Relaxed structures from a DFT study of F on O's site in amorphous Ga-Zn oxide (Ga:Zn = 2:1)

They can include metastable forms and reference structures, such as a clean host or a free molecule. Learned potentials proposed many of the starting structures, and made any amorphous part.

A periodic cell (FGa48O95Zn24, charge +1), relaxed in r2SCAN:
168
Lattice="12.9388 0 0 0 12.9388 0 0 0 12.9388" pbc="T T T"
O 10.16 12.457 -0.001
Zn 0.534 2.982 0.091
O 1.32 8.815 0.144
O 7.509 1.251 0.195
O 3.863 5.401 0.214
Ga 5.475 4.487 0.296
O 4.338 8.29 0.315
O 9.031 4.721 0.391
Zn 3.764 12.682 0.513
Ga 9.127 0.84 0.907
O 6.968 9.324 0.904
Ga 5.197 9.805 0.895
O 11.756 10.104 1.047
O 6.19 5.929 1.186
Ga 10.112 6.019 1.225
O 10.428 2.064 1.343
O 5.257 2.981 1.296
Ga 1.036 7.39 1.268
Ga 4.449 6.831 1.434
O 1.889 12.422 1.357
Ga 6.234 1.469 1.521
Ga 10.594 11.511 1.641
O 9.741 7.755 1.679
O 5.017 0.168 1.847
O 0.482 2.519 1.93
O 2.604 7.118 2.198
Zn 8.242 8.829 2.247
O 12.094 12.574 2.162
Ga 11.907 1.494 2.269
O 12.518 7.475 2.332
Ga 11.198 8.792 2.317
O 9.121 12.665 2.367
O 10.854 4.978 2.489
O 4.797 9.928 2.663
O 9.748 10.177 2.652
O 2.922 4.186 2.828
Ga 0.825 11.923 2.794
Zn 6.638 5.547 3.05
O 7.151 1.45 3.196
Zn 4.47 3.238 3.173
Ga 1.217 3.581 3.23
O 1.165 10.105 3.188
O 4.912 6.666 3.294
Zn 3.059 10.085 3.323
Ga 2.604 5.886 3.567
O 8.316 6.15 3.736
Ga 7.847 12.712 3.694
O 0.84 5.27 3.779
Zn 4.713 12.829 3.757
Ga 9.694 4.933 3.889
O 5.989 4.048 4.044
O 7.506 9.023 4.037
O 11.778 1.738 4.094
Zn 12.355 6.497 4.112
O 11.497 9.137 4.204
Ga 5.936 9.966 4.157
O 6.406 11.751 4.232
O 3.341 11.678 4.376
Zn 9.96 1.758 4.458
O 0.848 12.666 4.489
O 4.718 1.702 4.59
O 9.038 3.36 4.598
Zn 9.791 9.983 4.577
Ga 6.532 2.465 4.692
Ga 0.324 9.311 4.698
O 1.41 2.747 4.864
Ga 4.793 7.178 5.046
O 8.92 0.311 5.093
O 10.863 5.757 5.112
Zn 7.827 7.435 5.1
Ga 0.295 1.29 5.209
O 3.179 6.281 5.305
O 0.714 7.613 5.294
O 4.716 9.034 5.257
Ga 2.181 11.783 5.801
O 6.24 6.756 6.066
O 0.897 10.427 6.055
O 9.067 10.653 6.149
Zn 3.71 1.671 6.241
O 7.093 2.283 6.422
Ga 1.853 6.712 6.549
O 9.225 7.908 6.5
Zn 8.794 3.28 6.555
Ga 1.164 3.587 6.551
Ga 9.922 6.2 6.565
O 2.036 0.549 6.685
Ga 9.076 12.409 6.695
O 12.728 2.253 6.792
O 8.413 5.13 6.835
O 0.598 5.295 7.017
O 2.896 3.23 7.089
Zn 4.123 9.314 7.137
O 3.454 11.1 7.139
O 10.733 12.712 7.384
Ga 6.771 5.714 7.479
Ga 9.171 9.432 7.535
O 2.415 8.178 7.608
Zn 0.893 9.356 7.636
O 4.875 0.891 7.727
O 7.619 12.639 7.832
Ga 6.667 1.321 7.915
Ga 11.418 1.492 7.926
O 9.758 2.317 7.88
O 10.691 5.643 8.141
O 5.68 4.451 8.238
O 2.984 5.761 8.186
O 12.673 7.825 8.303
Ga 3.824 4.169 8.369
Ga 12.482 6.023 8.423
Ga 4.104 12.279 8.366
Ga 1.473 0.777 8.465
O 4.861 8.172 8.525
O 10.602 10.049 8.522
O 7.689 9.772 8.556
O 12.693 0.311 8.745
Ga 11.645 11.676 8.759
O 7.574 6.674 8.874
Ga 3.348 7.315 9.088
O 0.133 10.414 9.092
Ga 7.217 11.417 9.201
Ga 9.299 6.173 9.343
Zn 6.605 8.287 9.266
O 2.62 12.617 9.422
O 1.55 2.308 9.494
Ga 11.715 8.88 9.467
O 5.363 11.48 9.479
O 7.234 2.06 9.57
F 11.596 2.59 9.571
Zn 9.35 2.899 9.676
O 10.236 7.638 9.905
O 4.122 3.246 10.017
Zn 6.074 3.586 9.999
O 12.93 5.415 10.091
Zn 1.707 11.009 10.13
Zn 0.236 3.478 10.305
O 9.04 4.689 10.4
O 10.878 12.17 10.392
O 3.143 9.734 10.494
O 2.874 6.863 10.822
O 7.861 12.073 10.76
Ga 2.814 2.267 10.864
Ga 4.803 10.405 10.905
O 6.215 9.201 10.971
Zn 7.815 0.998 11.158
O 11.85 8.987 11.316
Zn 9.491 11.225 11.348
O 9.732 1.848 11.427
Ga 11.138 0.582 11.584
O 6.479 4.382 11.698
Ga 10.179 8.031 11.73
O 1.894 3.676 11.768
O 8.29 7.124 11.848
O 0.716 11.383 11.796
Ga 8.053 5.306 11.905
Ga 12.392 5.683 11.854
Ga 2.5 5.446 11.959
Zn 2.87 8.489 11.968
O 2.751 0.892 12.112
O 12.02 3.891 12.122
O 9.172 9.534 12.066
Ga 7.489 8.76 12.194
O 12.72 1.16 12.343
Ga 12.882 9.893 12.543
O 11.035 6.617 12.592
O 4.662 11.105 12.63
Ga 1.171 12.925 12.654
Zn 10.272 3.348 12.763
O 0.962 6.023 12.882

A periodic cell (FGa48O95Zn24, charge +1), relaxed in HSE06:
168
Lattice="12.9388 0 0 0 12.9388 0 0 0 12.9388" pbc="T T T"
O 10.167 12.454 0.005
Zn 0.531 2.984 0.094
O 1.304 8.792 0.132
O 7.509 1.234 0.205
O 3.864 5.396 0.191
Ga 5.48 4.497 0.29
O 4.341 8.291 0.317
O 9.027 4.738 0.37
Zn 3.764 12.687 0.512
Ga 9.127 0.823 0.906
O 6.975 9.33 0.891
Ga 5.206 9.799 0.892
O 11.756 10.103 1.047
O 6.164 5.933 1.204
Ga 10.101 6.032 1.215
O 5.284 2.991 1.29
Ga 1.026 7.371 1.259
O 10.42 2.045 1.355
Ga 4.432 6.823 1.421
O 1.885 12.438 1.364
Ga 6.242 1.475 1.526
Ga 10.605 11.511 1.646
O 9.748 7.761 1.691
O 5.005 0.199 1.849
O 0.47 2.539 1.94
O 2.597 7.096 2.17
Zn 8.253 8.855 2.243
O 12.098 12.575 2.172
Ga 11.911 1.494 2.269
O 12.52 7.476 2.331
Ga 11.207 8.793 2.316
O 9.107 12.649 2.36
O 10.821 4.968 2.465
O 4.799 9.926 2.656
O 9.767 10.184 2.665
O 2.928 4.17 2.837
Ga 0.831 11.939 2.806
Zn 6.62 5.533 3.062
O 7.148 1.445 3.206
Zn 4.476 3.218 3.163
Ga 1.217 3.6 3.232
O 1.171 10.124 3.195
O 4.843 6.619 3.305
Zn 3.066 10.101 3.325
Ga 2.653 5.882 3.557
O 8.3 6.138 3.742
Ga 7.843 12.706 3.691
O 0.871 5.294 3.762
Zn 4.719 12.828 3.759
Ga 9.693 4.942 3.883
O 5.987 4.027 4.048
O 7.483 9.01 4.02
O 11.764 1.72 4.09
Zn 12.384 6.51 4.126
Ga 5.931 9.96 4.15
O 11.524 9.148 4.197
O 6.407 11.741 4.221
Zn 9.943 1.755 4.443
O 3.334 11.688 4.376
O 0.849 12.683 4.497
O 4.72 1.694 4.603
O 9.067 3.373 4.613
Zn 9.844 10.001 4.589
Ga 6.52 2.451 4.705
Ga 0.341 9.326 4.7
O 1.383 2.767 4.866
O 8.921 0.295 5.085
O 10.858 5.785 5.092
Ga 4.786 7.171 5.052
Zn 7.822 7.439 5.095
Ga 0.281 1.306 5.199
O 3.169 6.291 5.313
O 0.709 7.634 5.318
O 4.72 9.023 5.252
Ga 2.189 11.793 5.807
O 6.234 6.747 6.061
O 0.911 10.435 6.057
O 9.081 10.653 6.148
Zn 3.717 1.671 6.26
O 7.103 2.275 6.425
Ga 9.923 6.211 6.549
O 9.223 7.914 6.496
Zn 8.794 3.294 6.561
Ga 1.163 3.585 6.557
Ga 1.849 6.715 6.551
O 2.061 0.548 6.694
Ga 9.064 12.405 6.691
O 12.73 2.248 6.792
O 8.417 5.146 6.842
O 0.602 5.294 7.025
O 2.894 3.237 7.092
Zn 4.116 9.311 7.133
O 3.476 11.107 7.132
O 10.697 12.717 7.415
Ga 6.773 5.72 7.478
Ga 9.173 9.434 7.533
O 2.411 8.172 7.615
Zn 0.885 9.351 7.633
O 4.884 0.889 7.74
O 7.612 12.638 7.828
Ga 6.67 1.32 7.92
Ga 11.42 1.481 7.923
O 9.794 2.363 7.888
O 10.692 5.667 8.123
O 5.679 4.462 8.239
O 2.985 5.758 8.19
O 12.68 7.82 8.321
Ga 3.828 4.173 8.365
Ga 12.479 6.024 8.422
Ga 4.109 12.277 8.368
Ga 1.482 0.765 8.463
O 4.852 8.171 8.527
O 7.691 9.78 8.546
O 10.606 10.043 8.518
O 12.706 0.279 8.682
Ga 11.641 11.67 8.764
O 7.574 6.686 8.865
Ga 3.346 7.308 9.086
O 0.13 10.407 9.095
Ga 7.214 11.418 9.196
Ga 9.298 6.182 9.322
Zn 6.597 8.298 9.258
O 2.624 12.606 9.416
O 1.542 2.288 9.498
Ga 11.718 8.881 9.469
O 5.367 11.484 9.486
O 7.229 2.059 9.573
F 11.607 2.485 9.626
Zn 9.359 2.895 9.691
O 10.24 7.635 9.9
O 4.112 3.241 10.008
Zn 6.064 3.585 10.001
O 12.896 5.392 10.085
Zn 1.705 11.007 10.14
Zn 0.226 3.464 10.305
O 9.034 4.7 10.377
O 10.899 12.177 10.403
O 3.153 9.748 10.516
O 7.873 12.073 10.743
O 2.865 6.859 10.816
Ga 2.807 2.268 10.86
Ga 4.809 10.414 10.915
O 6.219 9.209 10.971
Zn 7.806 0.992 11.164
O 11.843 8.992 11.313
O 9.72 1.844 11.448
Zn 9.498 11.234 11.351
Ga 11.136 0.592 11.589
O 6.478 4.402 11.693
Ga 10.178 8.03 11.716
O 1.886 3.676 11.758
O 8.288 7.129 11.844
O 0.726 11.374 11.815
Ga 8.059 5.314 11.879
Ga 12.378 5.67 11.851
Ga 2.492 5.444 11.951
Zn 2.87 8.486 11.968
O 9.174 9.532 12.048
O 2.744 0.893 12.106
O 12.01 3.886 12.132
Ga 7.495 8.766 12.185
O 12.718 1.152 12.356
Ga 12.879 9.885 12.544
O 11.032 6.62 12.584
O 4.676 11.107 12.639
Ga 1.171 12.923 12.658
Zn 10.267 3.347 12.798
O 0.951 6.013 12.867

A periodic cell (FGa48O95Zn24, charge -1), relaxed in r2SCAN:
168
Lattice="12.9388 0 0 0 12.9388 0 0 0 12.9388" pbc="T T T"
Zn 0.569 3.035 0.002
O 7.418 1.205 0.188
O 3.844 5.407 0.245
O 1.35 8.77 0.193
Ga 5.437 4.464 0.31
O 4.352 8.294 0.345
O 8.919 4.775 0.443
Zn 3.773 12.692 0.557
Ga 9.056 0.782 0.871
O 6.99 9.365 0.899
Ga 5.212 9.816 0.897
O 6.203 5.918 1.131
O 11.773 10.1 1.051
Ga 10.132 6.006 1.208
Ga 1.017 7.285 1.238
O 10.316 2.023 1.292
O 5.227 2.996 1.361
O 1.91 12.418 1.396
Ga 4.454 6.826 1.451
Ga 6.207 1.481 1.558
O 9.768 7.766 1.599
Ga 10.582 11.51 1.615
O 5.015 0.165 1.903
Ga 11.955 1.502 1.938
O 0.608 2.509 1.853
O 2.596 6.995 2.189
Zn 8.274 8.833 2.224
O 12.07 12.556 2.157
O 12.506 7.446 2.31
Ga 11.224 8.788 2.306
O 9.018 12.562 2.3
O 10.785 4.917 2.471
O 9.786 10.147 2.647
O 4.812 9.997 2.657
Ga 0.802 11.967 2.806
Zn 6.693 5.588 2.986
O 2.852 4.049 3.114
O 7.184 1.484 3.189
O 5.088 6.824 3.237
O 1.175 10.15 3.185
Zn 4.498 3.243 3.303
Zn 3.07 10.197 3.295
Ga 1.061 3.48 3.361
O 0.708 5.251 3.637
Ga 2.466 5.806 3.592
O 11.78 1.95 3.691
O 8.354 6.173 3.724
Ga 7.878 12.755 3.709
Zn 4.761 12.901 3.845
Ga 9.668 4.878 3.896
O 6.064 4.108 4.032
O 7.544 9.056 4.02
Ga 5.968 10.002 4.14
Zn 12.349 6.535 4.167
O 11.52 9.113 4.21
O 3.313 11.778 4.348
O 6.437 11.781 4.273
O 0.811 12.723 4.488
Zn 9.789 9.95 4.565
O 4.841 1.753 4.672
Zn 10.158 1.802 4.662
Ga 6.757 2.582 4.694
O 8.972 3.318 4.659
Ga 0.353 9.357 4.688
Ga 12.902 1.29 5.035
Ga 4.806 7.214 4.985
O 8.96 0.316 5.106
O 1.049 2.793 5.116
O 10.846 5.733 5.102
Zn 7.812 7.445 5.075
O 3.193 6.332 5.233
O 0.778 7.66 5.222
O 4.758 9.068 5.235
Ga 2.174 11.866 5.792
O 11.486 1.498 6.143
O 6.229 6.79 6.057
O 0.914 10.468 6.059
O 9.135 10.655 6.151
Zn 3.722 1.753 6.266
O 9.239 7.942 6.448
O 7.163 2.319 6.478
Ga 9.907 6.224 6.543
Ga 1.909 6.776 6.531
O 2.156 0.562 6.742
Zn 8.869 3.302 6.669
Ga 8.952 12.392 6.703
O 8.4 5.16 6.788
Ga 1.05 3.574 6.89
O 0.616 5.48 6.916
O 2.949 3.352 7.023
Zn 4.175 9.343 7.109
O 3.543 11.13 7.055
Ga 6.786 5.756 7.469
Ga 9.216 9.433 7.536
O 2.461 8.255 7.581
Zn 0.907 9.398 7.65
O 7.398 12.595 7.726
O 4.823 0.963 7.809
Ga 6.612 1.347 7.921
Ga 11.195 1.314 7.917
O 10.199 12.659 7.994
O 9.883 2.606 8.105
O 10.684 5.748 8.127
O 3.026 5.842 8.169
O 12.676 0.129 8.265
Ga 3.85 4.233 8.332
O 5.709 4.505 8.26
Ga 4.119 12.279 8.335
Ga 12.515 6.022 8.374
O 12.786 7.816 8.411
Ga 1.477 0.61 8.472
O 4.901 8.213 8.518
O 7.728 9.788 8.543
O 10.674 9.969 8.518
O 7.621 6.728 8.839
Ga 11.615 11.619 8.837
Ga 3.368 7.391 9.095
Zn 0.176 3.331 9.218
O 0.155 10.378 9.157
Ga 7.215 11.428 9.176
Zn 6.637 8.316 9.268
Ga 9.323 6.207 9.376
O 2.623 12.443 9.408
Ga 11.772 8.841 9.532
O 5.365 11.485 9.492
O 7.189 2.047 9.592
O 1.506 1.996 9.661
Zn 9.267 2.933 9.844
F 11.688 1.949 9.911
O 4.078 3.275 9.982
Zn 6.029 3.58 10.006
O 12.828 5.17 9.989
O 10.269 7.649 9.963
Zn 1.735 10.908 10.19
O 8.989 4.757 10.455
O 3.184 9.633 10.493
O 11.129 12.116 10.556
O 7.947 12.064 10.7
O 2.914 6.85 10.817
Ga 2.808 2.279 10.904
Ga 4.802 10.404 10.903
O 6.24 9.231 10.969
Zn 7.754 0.962 11.168
O 11.892 8.975 11.377
Zn 9.588 11.266 11.364
Ga 11.167 0.732 11.522
O 9.617 1.842 11.482
O 6.435 4.375 11.702
O 1.998 3.669 11.822
Ga 12.354 5.498 11.766
O 8.267 7.168 11.844
Ga 10.22 8.026 11.793
Ga 2.51 5.426 11.938
Ga 7.971 5.368 11.947
O 0.832 11.349 11.867
Zn 2.884 8.44 12.004
O 2.779 0.863 12.138
O 9.218 9.558 12.06
Ga 7.527 8.821 12.185
O 11.897 3.844 12.318
O 11.042 6.537 12.544
O 12.655 1.114 12.603
Ga 12.934 9.885 12.589
O 4.66 11.106 12.627
Ga 1.19 12.934 12.699
O 0.927 6.005 12.776
Zn 10.146 3.384 12.87
O 10.141 12.455 12.93

A periodic cell (FGa48O95Zn24, charge -1), relaxed in HSE06:
168
Lattice="12.9388 0 0 0 12.9388 0 0 0 12.9388" pbc="T T T"
O 10.139 12.448 0.001
O 7.429 1.201 0.203
O 3.855 5.412 0.231
O 1.342 8.762 0.179
Ga 5.448 4.474 0.302
O 8.93 4.786 0.422
O 4.352 8.294 0.363
Zn 3.773 12.693 0.545
Ga 9.066 0.776 0.877
O 6.996 9.36 0.889
Ga 5.223 9.811 0.902
O 11.771 10.097 1.046
O 6.193 5.909 1.155
Ga 10.126 6.02 1.201
Ga 1.02 7.287 1.234
O 10.332 2.009 1.288
O 5.242 2.997 1.339
O 1.909 12.425 1.389
Ga 4.457 6.819 1.456
Ga 6.215 1.484 1.562
O 9.773 7.769 1.626
Ga 10.592 11.512 1.619
O 0.605 2.519 1.849
O 5.003 0.191 1.894
Ga 11.969 1.495 1.936
O 12.083 12.551 2.15
O 2.593 6.979 2.181
Zn 8.282 8.857 2.225
O 12.519 7.46 2.309
Ga 11.229 8.791 2.304
O 9.021 12.571 2.31
O 10.777 4.93 2.456
O 4.825 9.999 2.659
O 9.797 10.161 2.653
Ga 0.814 11.965 2.801
Zn 6.682 5.564 3.012
O 2.835 4.049 3.109
O 7.156 1.478 3.215
O 5.07 6.806 3.247
O 1.189 10.155 3.186
Zn 4.477 3.236 3.252
Zn 3.085 10.19 3.312
Ga 1.049 3.484 3.362
Ga 2.466 5.803 3.591
O 11.808 1.928 3.687
O 0.712 5.251 3.651
O 8.343 6.147 3.743
Ga 7.883 12.762 3.718
Zn 4.762 12.877 3.827
Ga 9.69 4.888 3.899
O 6.033 4.074 4.036
O 7.538 9.049 4.017
Ga 5.974 9.997 4.143
Zn 12.364 6.552 4.167
O 11.538 9.13 4.2
O 6.446 11.775 4.264
O 3.323 11.764 4.367
O 0.831 12.719 4.478
Zn 9.824 9.966 4.571
O 4.793 1.734 4.667
Zn 10.183 1.795 4.661
Ga 6.627 2.525 4.721
O 9.059 3.334 4.674
Ga 0.363 9.367 4.681
Ga 12.926 1.281 5.033
Ga 4.804 7.206 4.989
O 8.969 0.309 5.11
O 1.049 2.796 5.114
O 10.847 5.781 5.093
Zn 7.811 7.443 5.075
O 3.184 6.341 5.229
O 0.783 7.676 5.227
O 4.766 9.058 5.237
Ga 2.176 11.858 5.798
O 11.512 1.467 6.135
O 6.224 6.778 6.057
O 0.916 10.468 6.058
O 9.139 10.652 6.152
Zn 3.696 1.741 6.282
O 7.14 2.305 6.47
Ga 9.906 6.228 6.539
Ga 1.905 6.78 6.526
O 9.229 7.94 6.463
Zn 8.851 3.302 6.644
O 2.134 0.552 6.745
Ga 8.953 12.386 6.702
O 8.408 5.164 6.814
Ga 1.048 3.578 6.887
O 0.624 5.488 6.929
O 2.947 3.352 7.027
Zn 4.163 9.339 7.107
O 3.536 11.128 7.068
Ga 6.788 5.757 7.472
Ga 9.213 9.436 7.537
O 2.454 8.243 7.589
Zn 0.899 9.393 7.647
O 7.407 12.597 7.731
O 4.825 0.944 7.802
Ga 6.609 1.339 7.926
Ga 11.189 1.306 7.898
O 10.207 12.649 7.979
O 9.867 2.582 8.085
O 10.688 5.759 8.119
O 3.039 5.833 8.168
O 12.665 0.14 8.295
Ga 3.856 4.227 8.33
O 5.71 4.506 8.259
Ga 4.112 12.274 8.345
Ga 12.513 6.03 8.376
O 12.775 7.821 8.411
Ga 1.465 0.618 8.476
O 4.887 8.22 8.527
O 7.726 9.797 8.539
O 10.669 9.972 8.52
O 7.613 6.73 8.843
Ga 11.609 11.623 8.848
Ga 3.37 7.373 9.089
Zn 0.17 3.339 9.232
O 0.15 10.383 9.153
Ga 7.211 11.431 9.175
Zn 6.629 8.324 9.261
Ga 9.319 6.209 9.357
O 2.612 12.45 9.402
Ga 11.767 8.847 9.526
O 5.364 11.488 9.498
O 7.176 2.04 9.593
O 1.51 2.006 9.656
Zn 9.285 2.927 9.834
F 11.675 1.968 9.917
O 4.078 3.264 9.974
Zn 6.025 3.58 10.007
O 12.818 5.187 9.993
O 10.267 7.645 9.952
Zn 1.728 10.918 10.198
O 8.992 4.757 10.43
O 3.188 9.664 10.522
O 11.112 12.125 10.558
O 7.938 12.066 10.696
O 2.914 6.851 10.813
Ga 2.804 2.284 10.901
Ga 4.812 10.411 10.914
O 6.241 9.231 10.973
Zn 7.755 0.963 11.173
O 11.888 8.978 11.366
Zn 9.572 11.272 11.375
Ga 11.166 0.736 11.521
O 9.617 1.839 11.485
O 6.441 4.391 11.697
O 2.006 3.676 11.821
Ga 12.353 5.511 11.769
O 8.269 7.164 11.842
Ga 10.218 8.027 11.772
Ga 2.512 5.433 11.94
Ga 7.989 5.364 11.923
O 0.82 11.349 11.876
Zn 2.894 8.443 12.005
O 9.215 9.549 12.046
O 2.771 0.866 12.128
Ga 7.53 8.815 12.18
O 11.901 3.861 12.322
O 11.043 6.553 12.543
O 12.655 1.113 12.594
Ga 12.928 9.878 12.585
O 4.681 11.106 12.639
Ga 1.186 12.935 12.695
O 0.929 6.01 12.772
Zn 0.569 3.046 12.938
Zn 10.159 3.385 12.889
